Relaxed surfaces of NaBi3Se4 (Pm-3m)

Miller indices refer to the conventional cell with roughly a = 6.0 Å. A slab's termination, or an adsorbate's site, needn't be the most stable one. Unless it was free, the lattice is the bulk crystal's, which may come from another functional.

A (211) slab (15 Bi, 5 Na and 20 Se atoms), relaxed in r2SCAN+rVV10 with the first 16 atoms held:
40
Lattice="8.4913 0 0 0 10.3997 0 0 0 28.3018" pbc="T T F"
Na 0 3.467 12.312
Bi 4.246 3.467 12.312
Se 0 8.666 12.312
Se 4.246 8.666 12.312
Se 2.123 1.733 13.538
Se 6.369 1.733 13.538
Bi 2.123 6.933 13.538
Bi 6.369 6.933 13.538
Bi 0 0 14.764
Na 4.246 0 14.764
Se 0 5.2 14.764
Se 4.246 5.2 14.764
Bi 2.123 3.467 15.989
Bi 6.369 3.467 15.989
Se 2.123 8.666 15.989
Se 6.369 8.666 15.989
Na 0 10.302 7.73
Se 2.05 8.643 8.774
Se 6.441 8.643 8.774
Bi 0 7.133 9.774
Se 0 1.668 9.927
Se 4.246 1.75 9.96
Na 4.246 6.962 9.971
Bi 2.13 0.124 10.926
Bi 6.361 0.124 10.926
Se 2.201 5.251 11.333
Se 6.29 5.251 11.333
Se 0 1.717 17.038
Se 4.246 1.921 17.13
Na 0 6.972 17.16
Bi 4.246 6.837 17.479
Se 2.057 5.269 18.246
Se 6.434 5.269 18.246
Bi 2.049 10.201 18.369
Bi 6.443 10.201 18.369
Se 4.246 8.748 19.527
Se 0 8.754 19.486
Bi 0 1.91 20.722
Bi 1.498 4.43 20.874
Bi 6.994 4.43 20.874

A (211) slab (15 Bi, 5 Na and 20 Se atoms), relaxed in r2SCAN+rVV10 with the first 12 atoms held:
40
Lattice="8.4913 0 0 0 10.3997 0 0 0 27.0762" pbc="T T F"
Na 0 3.467 12.312
Bi 4.246 3.467 12.312
Se 0 8.666 12.312
Se 4.246 8.666 12.312
Se 2.123 1.733 13.538
Se 6.369 1.733 13.538
Bi 2.123 6.933 13.538
Bi 6.369 6.933 13.538
Bi 0 0 14.764
Na 4.246 0 14.764
Se 0 5.2 14.764
Se 4.246 5.2 14.764
Bi 1.49 3.625 7.567
Bi 7.002 3.625 7.567
Bi 4.246 10.262 7.725
Na 0 10.394 7.751
Se 2.235 8.801 8.613
Se 6.256 8.801 8.613
Bi 0 5.774 8.826
Se 4.246 1.755 9.878
Na 4.246 6.948 9.945
Se 0 1.639 10.039
Bi 2.097 0.14 11.139
Bi 6.395 0.14 11.139
Se 2.216 5.272 11.354
Se 6.276 5.272 11.354
Se 2.063 8.822 16.102
Se 6.428 8.822 16.102
Bi 2.163 3.531 16.266
Bi 6.329 3.531 16.266
Se 0 1.796 17.161
Se 4.246 1.853 17.169
Na 0 6.865 17.323
Bi 4.246 6.673 17.505
Se 2.18 5.163 18.435
Se 6.311 5.163 18.435
Bi 2.077 10.168 18.464
Bi 6.414 10.168 18.464
Se 4.246 8.645 19.546
Se 0 8.828 19.619

A (221) slab (18 Bi, 6 Na and 24 Se atoms), relaxed in r2SCAN+rVV10 with the first 20 atoms held:
48
Lattice="8.4913 0 0 4.2457 12.737 0 0 0 26.8286" pbc="T T F"
Na 4.246 4.246 11.413
Bi 8.491 4.246 11.413
Se 6.369 10.614 11.413
Se 10.614 10.614 11.413
Bi 2.123 0.708 12.414
Bi 6.369 0.708 12.414
Se 4.246 7.076 12.414
Se 8.491 7.076 12.414
Se 2.123 3.538 13.414
Se 6.369 3.538 13.414
Na 4.246 9.907 13.414
Bi 8.491 9.907 13.414
Se 0 0 14.415
Se 4.246 0 14.415
Bi 2.123 6.369 14.415
Bi 6.369 6.369 14.415
Bi 4.246 2.83 15.416
Na 8.491 2.83 15.416
Se 6.369 9.199 15.416
Se 10.614 9.199 15.416
Se 10.608 11.947 7.502
Se 6.376 11.953 7.499
Bi 2.667 1.7 8.145
Bi 5.841 1.7 8.153
Se 8.498 8.265 8.413
Se 4.253 8.504 8.39
Bi 4.239 11.212 9.223
Na 8.491 11.017 9.363
Se 2.03 4.884 9.541
Se 6.459 4.887 9.547
Bi 6.411 7.572 10.081
Bi 10.556 7.572 10.061
Se 4.249 1.43 10.413
Se 8.499 1.42 10.564
Se 4.263 5.569 16.211
Se 8.644 5.713 16.445
Bi 6.368 12.128 16.684
Bi 10.596 12.224 16.708
Na 8.422 8.601 17.24
Se 2.174 2.078 17.304
Se 6.308 2.125 17.345
Bi 3.685 8.745 17.823
Se 8.488 11.407 18.399
Se 4.253 11.489 18.477
Bi 9.608 5.569 19.042
Na 4.215 1.456 19.136
Bi 3.901 6.267 19.806
Bi 10.231 8.357 20.115
